Relaxed point defects in Cu2Al2TeS3 (C2)

Each is one defect in a periodic cell, named by the atoms that it adds and removes. Nearby atoms may have rearranged, and its site needn't be the most stable one. Unless it was free, the lattice is the bulk crystal's, which may come from another functional.

One S vacancy (Al12Cu12S17Te6, charge +2), loosely relaxed in r2SCAN:
47
Lattice="3.6224 -8.2152 4.9289 3.6224 8.2152 4.9289 -4.8316 0 9.8501" pbc="T T T"
S 1.227 -4.003 3.604
Cu -0.861 -0.5 4.464
Te 3.517 4.059 4.842
Te 3.41 -1.197 4.879
Te 3.679 -6.631 5.059
Cu 1.641 -2.904 5.626
Al 3.923 -4.213 5.951
S -0.022 -1.347 6.325
Cu 1.711 3.074 6.294
Al 4.186 5.593 6.83
Al 4.3 0.226 6.896
S 2.413 6.937 7.35
S 2.419 1.364 7.477
S 2.408 -3.874 7.555
Al 0.606 -5.208 7.887
Al 0.52 0.205 7.925
Al 0.547 5.768 7.956
S -1.206 -4.025 8.63
S 4.878 -1.153 8.613
S -1.186 1.531 8.588
Cu -2.861 0.085 9.135
Cu 3.152 2.773 9.131
Cu 3.247 -2.627 9.274
Te 1.318 -6.724 9.838
Te 1.181 4.195 9.896
Te 1.18 -1.241 9.981
Cu -0.821 -2.774 10.562
Cu 5.304 0.071 10.562
Cu -0.784 2.689 10.554
S -2.57 -1.3 10.977
S 3.691 1.62 11.095
S 3.537 -3.859 11.209
Al 1.977 0.396 11.848
Al 1.849 -5.243 11.853
Al 1.782 5.661 11.923
Al -0.818 -0.719 12.242
S -0.034 -4.038 12.322
S 0.004 1.395 12.302
S -0.009 6.989 12.358
Al -1.86 -5.346 12.786
Al -1.854 5.752 12.814
S 2.425 -1.113 13.525
Cu 0.647 -2.563 14.012
Cu 0.757 2.659 14.089
Cu 2.935 0.029 15.485
S 1.279 -3.805 15.951
S 1.198 1.477 16.019

One S vacancy (Al12Cu12S17Te6, charge -2), loosely relaxed in r2SCAN:
47
Lattice="3.6224 -8.2152 4.9289 3.6224 8.2152 4.9289 -4.8316 0 9.8501" pbc="T T T"
S 1.226 -3.966 3.609
S 1.286 1.459 3.674
Cu -0.477 0.072 4.228
Te 3.59 4.199 4.885
Te 3.482 -1.449 5.054
Te 3.624 -6.507 5.179
Cu 1.622 2.7 5.609
Cu 1.392 -3.094 5.948
S -0.094 -1.165 6.183
Al 4.258 0.203 6.905
Al 4.248 5.68 6.872
Al 4.174 -4.786 7.325
Al 0.654 -4.793 7.447
S 2.414 1.463 7.388
S 2.416 6.939 7.389
Al 0.571 0.203 7.872
Al 0.581 5.683 7.902
S 4.921 -1.159 8.597
S -1.184 1.512 8.557
Cu 3.432 -3.086 8.822
Cu 3.201 2.697 9.169
Cu -2.952 0.12 9.265
Te 1.21 -6.509 9.597
Te 1.339 -1.449 9.724
Te 1.235 4.199 9.889
Cu -0.764 -2.751 10.496
Cu 5.311 0.075 10.553
Cu -0.726 2.68 10.57
S -2.44 -1.242 11.123
S 3.542 1.455 11.102
S 3.6 -3.959 11.163
Al 1.862 0.119 11.747
Al 1.839 -5.27 11.766
Al 1.807 5.759 11.88
S 0 -4.021 12.311
S -0.002 1.324 12.313
S -0.001 7.094 12.315
Al -1.812 5.763 12.749
Al -1.838 -5.271 12.86
Al -1.867 0.122 12.88
S 2.436 -1.242 13.503
S 2.312 4.268 13.507
Cu 0.752 -2.748 14.126
Cu 0.72 2.678 14.059
Cu 2.951 0.119 15.361
S 1.307 -3.941 16.048
S 1.182 1.511 16.07

One S vacancy (Al12Cu12S17Te6, charge +1, atomic moments summing to 0.5 μB), relaxed in r2SCAN:
47
Lattice="3.6224 -8.2152 4.9289 3.6224 8.2152 4.9289 -4.8316 0 9.8501" pbc="T T T"
S 1.235 -4.004 3.604
Cu -0.883 -0.503 4.452
Te 3.536 4.072 4.842
Te 3.365 -1.215 5.002
Te 3.698 -6.577 5.07
Cu 1.566 -2.92 5.668
Al 3.915 -4.094 5.863
S -0.052 -1.335 6.322
Cu 1.708 3.111 6.269
Al 4.234 5.616 6.823
Al 4.279 0.221 6.945
S 2.432 6.933 7.337
S 2.42 -3.945 7.54
S 2.426 1.426 7.481
Al 0.588 -5.231 7.868
Al 0.554 0.217 7.911
Al 0.559 5.783 7.955
S -1.217 -4.045 8.607
S 4.906 -1.154 8.643
S -1.172 1.529 8.581
Cu 3.266 -2.648 9.21
Cu -2.852 0.08 9.167
Cu 3.17 2.785 9.185
Te 1.307 -6.724 9.845
Te 1.214 -1.28 9.88
Te 1.178 4.203 9.893
Cu -0.813 -2.767 10.502
Cu 5.331 0.103 10.567
Cu -0.789 2.694 10.563
S -2.54 -1.278 11.013
S 3.648 1.567 11.113
S 3.528 -3.841 11.205
Al 1.888 0.326 11.825
Al 1.85 -5.239 11.859
Al 1.772 5.659 11.927
S -0.04 -4.046 12.292
Al -0.726 -0.807 12.329
S -0.029 1.41 12.307
S -0.001 6.998 12.374
Al -1.851 -5.353 12.775
Al -1.846 5.755 12.804
S 2.448 -1.12 13.533
Cu 0.607 -2.553 13.99
Cu 0.751 2.641 14.078
Cu 2.926 0.029 15.492
S 1.292 -3.802 15.957
S 1.176 1.463 16.025

One S vacancy (Al12Cu12S17Te6, charge -1, atomic moments summing to 0.6 μB), loosely relaxed in r2SCAN:
47
Lattice="3.6224 -8.2152 4.9289 3.6224 8.2152 4.9289 -4.8316 0 9.8501" pbc="T T T"
S 1.254 -3.958 3.666
S 1.246 1.529 3.651
Cu -0.438 0.025 4.255
Te 3.506 -1.401 5.031
Te 3.608 -6.572 5.121
Cu 1.619 2.729 5.616
S -0.029 -1.226 6.204
Cu 1.795 -3.127 6.289
Al 4.258 0.219 6.915
Al 4.253 5.679 6.916
Al 4.161 -4.861 7.15
S 2.414 1.48 7.387
S 2.415 6.944 7.389
Al 0.668 -4.866 7.623
Al 0.57 0.22 7.862
Al 0.575 5.681 7.862
Cu 3.034 -3.124 8.491
S -1.274 -3.937 8.569
S 4.858 -1.223 8.574
S -1.189 1.51 8.559
Cu 3.205 2.725 9.163
Cu -2.925 0.087 9.252
Te 1.229 -6.573 9.654
Te 1.312 -1.399 9.747
Te 1.212 4.203 9.87
Cu -0.771 -2.733 10.512
Cu 5.272 0.028 10.524
Cu -0.748 2.694 10.568
S 3.572 -3.953 11.11
S -2.448 -1.233 11.133
S 3.583 1.524 11.123
Al 1.841 -5.259 11.787
Al 1.888 0.173 11.771
Al 1.804 5.761 11.852
S -0.002 -4.013 12.311
S -0.003 1.355 12.313
S -0.001 7.086 12.312
Al -1.843 -5.26 12.839
Al -1.806 5.763 12.776
Al -1.893 0.174 12.854
S 2.442 -1.232 13.492
Cu 0.757 -2.729 14.109
Cu 0.742 2.69 14.06
Te -1.217 4.201 14.758
Cu 2.925 0.09 15.371
S 1.271 -3.93 16.054
S 1.186 1.508 16.067

One Te vacancy (Al12Cu12S18Te5, charge +2), loosely relaxed in r2SCAN:
47
Lattice="3.6224 -8.2152 4.9289 3.6224 8.2152 4.9289 -4.8316 0 9.8501" pbc="T T T"
S 1.214 -3.962 3.586
S 1.199 1.421 3.611
Cu -0.465 -0.043 4.293
Te 3.622 -1.27 4.931
Te 3.624 4.221 4.933
Cu 1.609 -2.685 5.513
Cu 1.598 2.746 5.496
S -0.028 -1.222 6.221
Al 4.184 0.258 6.914
Al 4.194 5.769 6.916
S 2.373 -4.039 7.231
S 2.358 1.512 7.357
S 2.393 7.028 7.382
Al 4.43 -4.81 7.613
Al 0.568 -5.269 7.873
Al 0.553 0.225 7.904
Al 0.58 5.721 7.876
S -1.173 -3.959 8.581
S 4.864 -1.205 8.567
S -1.2 1.536 8.631
Cu 3.228 -2.855 9.046
Cu -2.555 -0.212 9.125
Cu 3.163 2.742 9.122
Te 1.206 -6.755 9.853
Te 1.204 -1.355 9.854
Te 1.208 4.218 9.856
Cu 4.969 -0.212 10.583
Cu -0.749 2.745 10.589
Cu -0.82 -2.854 10.66
S 3.585 -3.956 11.125
S -2.455 -1.201 11.143
S 3.612 1.532 11.078
Al 1.846 -5.268 11.834
Al 1.858 0.222 11.806
Al 1.836 5.722 11.833
Al -2.019 -4.81 12.091
S 0.021 7.029 12.326
S 0.056 1.513 12.352
S 0.039 -4.039 12.473
Al -1.77 0.259 12.797
Al -1.779 5.769 12.796
S 2.441 -1.226 13.487
Cu 0.799 -2.689 14.194
Cu 0.815 2.745 14.217
Cu 2.88 -0.045 15.412
S 1.2 -3.96 16.122
S 1.216 1.418 16.099

One Te vacancy (Al12Cu12S18Te5, charge -2), loosely relaxed in r2SCAN:
47
Lattice="3.6224 -8.2152 4.9289 3.6224 8.2152 4.9289 -4.8316 0 9.8501" pbc="T T T"
S 1.24 -3.955 3.638
S 1.245 1.506 3.758
Cu -0.43 -0.034 4.229
Te 3.624 -1.275 4.943
Te 3.617 4.18 4.931
Cu 1.652 -2.789 5.631
Cu 1.618 2.732 5.692
S -0.041 -1.25 6.227
Al 4.348 -5.663 6.64
Al 4.31 0.255 6.933
Al 4.252 5.705 6.93
S 2.546 -4.163 7.28
S 2.432 6.974 7.348
S 2.394 1.44 7.445
Al 0.63 -5.235 7.837
Al 0.508 0.219 7.906
Al 0.623 5.715 7.863
S -1.146 -3.956 8.566
S 4.939 -1.159 8.613
S -1.304 1.485 8.581
Cu 3.24 -2.769 9.038
Cu 3.259 2.707 9.19
Cu 6.022 0.992 9.75
Te 1.202 -6.747 9.857
Te 1.207 -1.349 9.853
Te 1.204 4.179 9.857
Cu -3.485 0.926 9.973
Cu -0.854 2.705 10.524
Cu -0.828 -2.77 10.656
S 3.552 -3.956 11.143
S -2.516 -1.167 11.1
S 3.71 1.486 11.132
Al 1.906 0.217 11.804
Al 1.786 5.719 11.848
Al 1.776 -5.233 11.873
S 0.015 1.433 12.261
S -0.138 -4.154 12.425
S -0.029 6.971 12.365
Al -1.888 0.241 12.795
Al -1.853 5.696 12.771
Al -1.955 -5.624 13.036
S 2.451 -1.252 13.485
Cu 0.778 2.741 14.005
Cu 0.758 -2.788 14.083
Cu 2.836 -0.034 15.485
S 1.163 1.52 15.938
S 1.155 -3.971 16.063

One Te vacancy (Al12Cu12S18Te5, charge +1, atomic moments summing to 0.5 μB), relaxed in r2SCAN:
47
Lattice="3.6224 -8.2152 4.9289 3.6224 8.2152 4.9289 -4.8316 0 9.8501" pbc="T T T"
S 1.188 -3.975 3.608
S 1.192 1.408 3.591
Cu -0.472 -0.045 4.284
Te 3.623 -1.28 4.928
Te 3.62 4.209 4.929
Cu 1.612 -2.702 5.526
Cu 1.582 2.75 5.473
S -0.029 -1.221 6.216
Al 4.192 0.266 6.9
Al 4.214 5.744 6.93
S 2.39 -4.057 7.238
S 2.351 1.51 7.344
S 2.397 7.01 7.378
Al 4.512 -4.696 7.781
Al 0.596 -5.263 7.857
Al 0.557 0.22 7.9
Al 0.573 5.717 7.88
S -1.152 -3.965 8.55
S 4.873 -1.179 8.554
S -1.198 1.521 8.63
Cu 3.259 -2.843 9.062
Cu -2.563 -0.217 9.123
Cu 3.155 2.72 9.128
Te 1.207 -6.75 9.854
Te 1.205 -1.354 9.853
Te 1.207 4.205 9.854
Cu -0.85 -2.842 10.643
Cu 4.978 -0.22 10.584
Cu -0.74 2.724 10.586
S 3.61 1.516 11.08
S 3.564 -3.964 11.156
S -2.463 -1.174 11.153
Al 1.854 0.217 11.809
Al 1.842 5.718 11.827
Al 1.817 -5.261 11.852
Al -2.098 -4.697 11.926
S 0.02 7.012 12.329
S 0.062 1.51 12.367
S 0.023 -4.053 12.468
Al -1.779 0.268 12.809
Al -1.798 5.747 12.78
S 2.442 -1.224 13.493
Cu 0.8 -2.703 14.183
Cu 0.83 2.752 14.24
Cu 2.883 -0.044 15.423
S 1.227 -3.97 16.101
S 1.22 1.407 16.121

One Te vacancy (Al12Cu12S18Te5, charge -1, atomic moments summing to 0.6 μB), loosely relaxed in r2SCAN:
47
Lattice="3.6224 -8.2152 4.9289 3.6224 8.2152 4.9289 -4.8316 0 9.8501" pbc="T T T"
S 1.261 -3.998 3.66
S 1.256 1.493 3.666
Cu -0.421 -0.031 4.235
Te 3.622 -1.308 4.931
Te 3.618 4.165 4.927
Cu 1.623 -2.787 5.641
Cu 1.606 2.726 5.64
S -0.06 -1.246 6.229
Al 4.272 -5.636 6.618
Al 4.241 0.221 6.912
Al 4.278 5.686 6.926
S 2.545 -4.131 7.3
S 2.463 6.976 7.337
S 2.346 1.438 7.421
Al 0.635 -5.22 7.847
Al 0.469 0.211 7.921
Al 0.641 5.718 7.853
S -1.153 -3.959 8.568
S 4.949 -1.117 8.625
S -1.366 1.494 8.608
Cu 3.257 -2.741 9.066
Cu 3.225 2.702 9.177
Cu -3.521 0.913 9.789
Te 1.204 -6.753 9.854
Te 1.206 -1.351 9.852
Te 1.203 4.179 9.851
Cu 6.079 1.005 9.99
Cu -0.828 2.694 10.532
Cu -0.847 -2.741 10.629
S 3.557 -3.958 11.14
S -2.531 -1.117 11.084
S 3.775 1.502 11.1
Al 1.946 0.215 11.784
Al 1.77 -5.221 11.862
Al 1.769 5.714 11.85
S 0.066 1.44 12.285
S -0.141 -4.128 12.406
S -0.057 6.962 12.361
Al -1.827 0.227 12.804
Al -1.879 5.677 12.77
Al -1.882 -5.604 13.077
S 2.469 -1.245 13.477
Cu 0.786 -2.787 14.068
Cu 0.799 2.726 14.073
Cu 2.829 -0.032 15.473
S 1.132 -4.015 16.039
S 1.152 1.495 16.045

One Te vacancy (Al12Cu12S18Te5, charge -3, atomic moments summing to 0.5 μB), loosely relaxed in r2SCAN:
47
Lattice="3.6224 -8.2152 4.9289 3.6224 8.2152 4.9289 -4.8316 0 9.8501" pbc="T T T"
S 1.18 -4.016 3.639
S 1.165 1.507 3.855
Cu -0.48 -0.062 4.256
Te 3.578 4.175 4.882
Cu 2.959 -6.873 5.147
Cu 1.685 -2.768 5.57
Cu 1.6 2.749 5.731
S -0.052 -1.286 6.203
Al 4.42 -5.696 6.724
Al 4.243 0.179 6.814
Al 4.203 5.635 6.926
S 2.542 -4.105 7.268
S 2.4 1.421 7.434
S 2.425 6.943 7.36
Al 0.653 -5.203 7.798
Al 0.518 0.203 7.859
Al 0.624 5.69 7.884
S -1.123 -3.933 8.533
S 4.879 -1.172 8.519
S -1.241 1.48 8.516
Cu 3.199 -2.73 9.011
Cu 3.128 2.741 9.219
Te 1.168 -6.733 9.822
Te 1.201 -1.308 9.853
Te 1.066 4.126 9.878
Cu -3.131 0.752 10.289
Cu -0.78 -2.829 10.607
Cu -1.308 2.297 10.804
S 3.547 -3.929 11.121
S -2.51 -1.36 11.111
S 3.768 1.516 11.095
Al 1.801 -5.241 11.838
Al 1.987 0.258 11.786
Al 1.756 5.7 11.802
S -0.048 6.959 12.332
S -0.1 -4.141 12.393
S 0.184 1.464 12.364
Al -1.976 0.469 12.519
Al -1.897 5.718 12.726
Al -1.925 -5.58 13.04
S 2.465 -1.242 13.461
Cu 0.707 -2.709 14.052
Cu 0.832 2.803 14.104
Te -1.282 -1.178 14.598
Cu 2.816 -0.038 15.457
S 1.092 -3.921 16.021
S 1.141 1.502 15.998

One Al vacancy (Al11Cu12S18Te6, charge -3), loosely relaxed in r2SCAN:
47
Lattice="3.6224 -8.2152 4.9289 3.6224 8.2152 4.9289 -4.8316 0 9.8501" pbc="T T T"
S 1.261 -3.941 3.602
S 1.213 1.465 3.675
Cu -0.391 -0.03 4.212
Te 3.568 4.214 4.907
Te 3.68 -6.547 5.126
Cu 1.592 -2.756 5.641
Cu 1.626 2.636 5.58
S -0.063 -1.193 6.225
Al 4.271 0.187 6.9
Al 4.262 5.717 6.868
S 2.348 -4.009 7.35
S 2.408 6.962 7.347
S 2.447 1.464 7.412
Al 0.587 5.711 7.847
Al 0.59 -5.14 7.865
Al 0.572 0.256 7.873
S -1.259 -3.959 8.586
S 4.873 -1.236 8.57
S -1.167 1.545 8.576
Cu 3.156 -2.795 9.077
Cu -2.967 0.117 9.204
Cu 3.255 2.741 9.173
Te 1.201 -6.742 9.828
Te 1.258 4.217 9.844
Te 1.215 -1.267 9.851
Cu 5.366 0.091 10.445
Cu -0.797 -2.724 10.526
Cu -0.761 2.784 10.581
S 3.594 -3.963 11.119
S -2.443 -1.198 11.138
S 3.591 1.536 11.157
Al 1.833 -5.243 11.821
Al 1.833 0.266 11.823
Al 1.82 5.735 11.854
S -0.005 -4.003 12.288
S -0.027 1.45 12.327
S 0.015 6.999 12.355
Al -1.837 5.682 12.679
Al -1.795 -5.336 12.902
Al -1.929 0.248 12.893
S 2.471 -1.196 13.47
Cu 0.86 -2.766 14.085
Cu 0.706 2.719 14.107
Te -1.183 -1.335 14.776
Cu 2.852 0.01 15.482
S 1.263 -3.904 16.002
S 1.166 1.518 16.065

One Al vacancy (Al11Cu12S18Te6, charge -2, atomic moments summing to 0.8 μB), loosely relaxed in r2SCAN:
47
Lattice="3.6224 -8.2152 4.9289 3.6224 8.2152 4.9289 -4.8316 0 9.8501" pbc="T T T"
S 1.24 -3.931 3.622
S 1.218 1.478 3.65
Cu -0.379 -0.007 4.21
Te 3.584 4.201 4.901
Te 3.653 -6.57 5.17
Cu 1.628 2.643 5.566
Cu 1.591 -2.733 5.65
S -0.068 -1.19 6.214
Al 4.266 0.2 6.906
Al 4.259 5.709 6.863
S 2.371 -4.047 7.292
S 2.435 1.469 7.407
S 2.412 6.955 7.361
Al 0.581 5.708 7.846
Al 0.585 -5.158 7.851
Al 0.573 0.248 7.867
S -1.245 -3.957 8.58
S 4.882 -1.23 8.575
S -1.165 1.546 8.579
Cu 3.165 -2.818 9.025
Cu -2.946 0.121 9.23
Cu 3.232 2.745 9.169
Te 1.202 -6.738 9.825
Te 1.221 -1.297 9.83
Te 1.247 4.228 9.85
Cu -0.799 -2.729 10.527
Cu 5.338 0.069 10.468
Cu -0.755 2.786 10.58
S 3.594 -3.963 11.109
S -2.441 -1.198 11.144
S 3.577 1.527 11.139
Al 1.833 -5.239 11.816
Al 1.83 0.244 11.816
Al 1.815 5.746 11.859
S -0.007 -3.998 12.305
S -0.013 1.451 12.324
S 0.005 7.024 12.374
Al -1.834 5.669 12.685
Al -1.814 -5.288 12.909
Al -1.914 0.255 12.893
S 2.47 -1.196 13.474
Cu 0.857 -2.756 14.094
Cu 0.731 2.705 14.116
Te -1.178 -1.326 14.786
Cu 2.854 0.016 15.478
S 1.258 -3.914 15.994
S 1.179 1.523 16.105

One interstitial S atom (Al12Cu12S19Te6, charge -2), loosely relaxed in r2SCAN:
49
Lattice="3.6224 -8.2152 4.9289 3.6224 8.2152 4.9289 -4.8316 0 9.8501" pbc="T T T"
S 1.23 -3.905 3.62
S 0.783 1.465 3.868
Cu -0.721 -0.117 4.416
Te 3.307 -0.914 4.564
Te 3.583 -6.719 4.897
Te 3.645 4.197 5.031
Cu 1.681 -2.65 5.524
Cu 1.645 2.627 5.689
S -0.044 -1.265 6.253
Al 4.468 -0.232 6.793
Al 4.327 5.833 6.908
Al 4.061 -5.38 7.036
S 2.397 -3.889 7.351
S 2.564 1.331 7.369
S 2.416 6.962 7.427
Al 0.661 0.249 7.818
Al 0.596 5.687 7.816
Al 0.58 -5.159 7.927
S -1.126 1.512 8.457
S -1.164 -3.892 8.662
S 4.834 -1.18 8.889
Cu 3.166 2.765 9.047
Cu 3.185 -2.747 9.2
Cu -2.805 0.112 9.156
Te 1.2 -1.245 9.838
Te 0.962 -6.773 9.895
Te 1.218 4.254 9.851
Cu -0.523 2.525 10.374
Cu -0.849 -2.54 10.646
Cu 5.247 0.108 10.695
S 3.593 -4.009 11.119
S -2.477 -0.966 11.146
S 3.67 1.704 11.092
Al 2.014 0.299 11.72
Al 1.792 -5.24 11.776
S -2.212 3.119 11.762
Al 1.836 5.711 11.907
S -0.052 -3.99 12.284
S 0.267 1.492 12.333
S 0.075 6.95 12.465
Al -2.036 0.929 12.636
Al -1.908 -5.247 12.768
Al -1.865 5.747 12.948
S 2.529 -1.178 13.322
Cu 0.499 -2.31 13.653
Cu 0.827 2.753 14.153
Cu 2.552 -0.339 15.59
S 0.855 -2.154 15.919
S 1.133 1.479 16.09

One interstitial S atom (Al12Cu12S19Te6, charge -1, atomic moments summing to 0.8 μB), loosely relaxed in r2SCAN:
49
Lattice="3.6224 -8.2152 4.9289 3.6224 8.2152 4.9289 -4.8316 0 9.8501" pbc="T T T"
S 1.238 -3.893 3.621
S 0.789 1.452 3.873
Cu -0.722 -0.133 4.418
Te 3.321 -0.914 4.563
Te 3.581 -6.73 4.885
Te 3.644 4.191 5.034
Cu 1.707 -2.66 5.54
Cu 1.644 2.629 5.685
S -0.022 -1.27 6.246
Al 4.425 -0.184 6.823
Al 4.32 5.836 6.902
Al 4.042 -5.404 7.035
S 2.389 -3.909 7.376
S 2.566 1.344 7.374
S 2.409 6.96 7.426
Al 0.662 0.251 7.82
Al 0.603 5.665 7.805
Al 0.555 -5.172 7.928
S -1.131 1.507 8.466
S -1.169 -3.89 8.673
S 4.842 -1.194 8.878
Cu -2.805 0.091 9.148
Cu 3.18 2.779 9.053
Cu 3.186 -2.738 9.207
Te 1.199 -1.243 9.837
Te 1.215 4.235 9.847
Te 0.965 -6.79 9.908
Cu -0.532 2.517 10.39
Cu -0.852 -2.53 10.647
Cu 5.249 0.093 10.686
S 3.588 -4.021 11.11
S -2.481 -0.958 11.147
S 3.672 1.691 11.091
Al 1.998 0.307 11.709
S -2.237 3.162 11.741
Al 1.792 -5.239 11.792
Al 1.852 5.698 11.897
S -0.055 -3.98 12.284
S 0.252 1.504 12.343
S 0.086 6.948 12.441
Al -2.04 0.95 12.616
Al -1.909 -5.244 12.776
Al -1.843 5.746 12.948
S 2.536 -1.186 13.3
Cu 0.527 -2.341 13.699
Cu 0.821 2.76 14.16
Cu 2.57 -0.316 15.547
S 0.857 -2.089 15.919
S 1.133 1.482 16.085

One interstitial Te atom (Al12Cu12S18Te7, charge -2), loosely relaxed in r2SCAN:
49
Lattice="3.6224 -8.2152 4.9289 3.6224 8.2152 4.9289 -4.8316 0 9.8501" pbc="T T T"
S 1.261 -3.956 3.69
S 0.825 1.361 3.869
Cu -0.683 -0.22 4.403
Te 3.345 -1.006 4.632
Te 3.531 -6.901 4.899
Te 3.643 4.136 5.061
Cu 1.712 -2.73 5.576
Cu 1.687 2.53 5.678
S -0.021 -1.353 6.239
S 0.003 4.072 6.179
Al 4.504 -0.199 6.82
Al 4.359 5.727 6.944
Al 3.873 -5.554 7.06
S 2.291 -4.017 7.4
S 2.592 1.271 7.386
S 2.458 6.874 7.415
Al 0.703 0.142 7.789
Al 0.642 5.586 7.754
Al 0.497 -5.298 7.944
S -1.06 1.404 8.454
S -1.183 -3.996 8.69
S 4.77 -1.336 8.855
Cu 3.206 2.699 9.057
Cu 3.145 -2.894 9.223
Cu -2.723 0.077 9.278
Te 1.182 -1.363 9.81
Te 1.294 4.226 9.843
Te 0.993 -6.89 9.921
Cu -0.159 2.269 10.32
Cu -0.822 -2.691 10.685
Cu 5.185 -0.07 10.669
S 3.675 1.6 11.072
S -2.428 -1.104 11.194
Te -2.221 3.307 11.486
Al 2.033 0.175 11.656
Al 1.822 -5.332 11.807
Al 1.868 5.642 11.942
S 0.019 -4.057 12.369
S 0.302 1.361 12.358
Al -2.011 0.775 12.627
S 0.177 6.874 12.627
Al -1.861 -5.26 12.862
Al -1.847 5.687 12.926
S 2.613 -1.276 13.201
Cu 0.579 -2.309 13.675
Cu 0.794 2.683 14.145
S 1.156 -1.814 15.853
Cu 2.733 -0.096 15.905
S 1.135 1.569 16.153

One interstitial Te atom (Al12Cu12S18Te7, charge -1, atomic moments summing to 0.8 μB), loosely relaxed in r2SCAN:
49
Lattice="3.6224 -8.2152 4.9289 3.6224 8.2152 4.9289 -4.8316 0 9.8501" pbc="T T T"
S 1.149 -3.988 3.709
S 1.167 1.322 3.717
Cu -0.492 -0.168 4.26
Te 3.541 -6.888 4.916
Te 3.335 -1.417 4.934
Te 3.574 4.194 4.878
Cu 1.743 2.545 5.601
Cu 1.484 -2.947 5.717
S 0.051 4.029 6.122
S -0.053 -1.324 6.182
Al 4.475 0.011 6.864
Al 4.28 5.61 6.889
Al 4.034 -5.523 7.013
S 2.559 1.323 7.35
S 2.457 6.848 7.379
S 2.303 -4.155 7.466
Al 0.671 5.51 7.727
Al 0.67 0.156 7.759
Al 0.462 -5.381 7.903
S -1.05 1.452 8.488
S -1.218 -4.061 8.593
S 4.709 -1.338 8.755
Cu 3.143 2.654 9.109
Cu 3.115 -2.905 9.233
Cu -2.678 0.141 9.406
Te 1.126 -1.379 9.746
Te 1.164 -6.889 9.871
Te 1.207 4.136 9.863
Cu -0.535 2.302 10.546
Cu -0.796 -2.863 10.551
Cu 5.178 -0.11 10.609
S 3.58 1.481 11.079
Te -2.397 3.916 11.112
S -2.405 -1.313 11.167
Al 1.891 0.096 11.671
Al 1.853 -5.31 11.804
Al 1.855 5.634 11.87
S 0.056 -3.999 12.348
S 0.093 1.258 12.442
S 0.262 6.929 12.699
Al -1.861 0.131 12.818
Al -1.855 5.904 12.768
Al -1.833 -5.127 12.947
S 2.578 -1.429 13.091
Cu 0.727 -2.581 14.111
Cu 0.71 2.711 14.101
S 1.437 -1.093 15.784
Cu 2.987 0.397 16.247
S 1.14 1.824 16.185

One interstitial Al atom (Al13Cu12S18Te6, charge +3), loosely relaxed in r2SCAN:
49
Lattice="3.6224 -8.2152 4.9289 3.6224 8.2152 4.9289 -4.8316 0 9.8501" pbc="T T T"
S 1.258 -3.921 3.687
S 1.251 1.44 3.683
Cu -0.424 -0.047 4.267
Te 3.567 -6.868 4.863
Te 3.6 4.172 4.954
Cu 1.757 -2.678 5.597
Cu 1.608 2.726 5.62
S 0.027 -1.247 6.19
Al 4.032 -2.593 6.736
Al 4.273 0.483 6.842
Al 4.196 -5.518 6.911
Al 4.252 5.702 6.918
S 2.444 -4.099 7.429
S 2.397 1.545 7.416
S 2.412 6.895 7.472
Al 0.385 -5.271 7.947
Al 0.593 0.222 7.851
Al 0.544 5.688 7.91
S 4.837 -1.244 8.375
S -1.216 1.451 8.497
S -1.218 -3.876 8.616
Cu -2.848 -0.05 9.141
Cu 3.171 2.836 9.149
Cu 3.163 -2.768 9.241
Te 1.241 -6.742 9.841
Te 1.211 -1.284 9.842
Te 1.127 4.181 9.892
Cu -0.491 2.31 10.409
Cu -0.737 -2.759 10.594
S -2.446 -1.279 11.051
Cu 5.3 0.294 11.098
S 3.522 1.608 11.122
S 3.605 -3.966 11.152
Al 1.83 -5.22 11.824
Al 1.857 0.205 11.821
Al 1.856 5.719 11.805
S 0.033 6.997 12.248
S 0.017 -3.969 12.375
S 0.033 1.47 12.385
Al -1.905 0.35 12.476
Al -1.828 -5.192 12.815
Al -1.674 5.713 12.855
S 2.445 -1.197 13.514
Cu 0.742 -2.647 14.09
Cu 0.798 2.803 14.104
Te -1.199 -1.043 14.651
Cu 2.859 0.036 15.427
S 1.259 1.604 16.033
S 0.997 -3.912 16.124

S in place of one Cu atom (Al12Cu11S19Te6, charge +1), loosely relaxed in r2SCAN:
48
Lattice="3.6224 -8.2152 4.9289 3.6224 8.2152 4.9289 -4.8316 0 9.8501" pbc="T T T"
S 1.327 1.754 3.505
S 1.199 -3.954 3.572
Te 3.573 -6.742 4.874
S 0.581 -0.722 4.99
Cu 1.651 -2.67 5.573
Cu 1.607 2.809 5.566
Al 4.264 -5.15 6.772
S -0.075 -1.374 6.787
Al 4.228 0.258 6.889
Al 4.126 5.777 6.882
S 2.263 6.982 7.234
S 2.389 -3.942 7.327
S 2.378 1.505 7.338
Al 0.524 5.752 7.814
Al 0.628 -5.31 7.911
Al 0.594 0.396 8.16
S 4.773 -1.208 8.528
S -1.178 -4.067 8.638
S -1.249 1.6 8.616
Cu 3.198 2.717 9.109
Cu 3.149 -2.747 9.154
Cu -2.873 0.016 9.169
Te 1.473 -6.92 9.773
Te 1.231 4.221 9.781
Te 1.207 -1.284 9.969
Cu 5.176 0.035 10.443
Cu -0.865 -2.704 10.511
Cu -0.814 2.875 10.529
S 3.537 -3.954 11.117
S -2.507 -1.192 11.123
S 3.577 1.565 11.118
Al 1.804 -5.286 11.744
Al 1.849 0.299 11.873
Al 1.636 5.513 11.937
S -0.04 -4.015 12.227
S -0.001 1.548 12.263
S -0.032 6.972 12.33
Al -1.88 -5.249 12.738
Al -1.888 0.381 12.657
Al -1.89 5.756 12.809
S 2.402 -1.166 13.539
Cu 0.781 -2.749 13.955
Cu 0.742 2.689 14.116
Te -1.211 -1.237 14.648
Te -1.204 4.21 14.747
Cu 2.98 0.068 15.434
S 1.153 -3.806 15.972
S 1.192 1.467 16.016
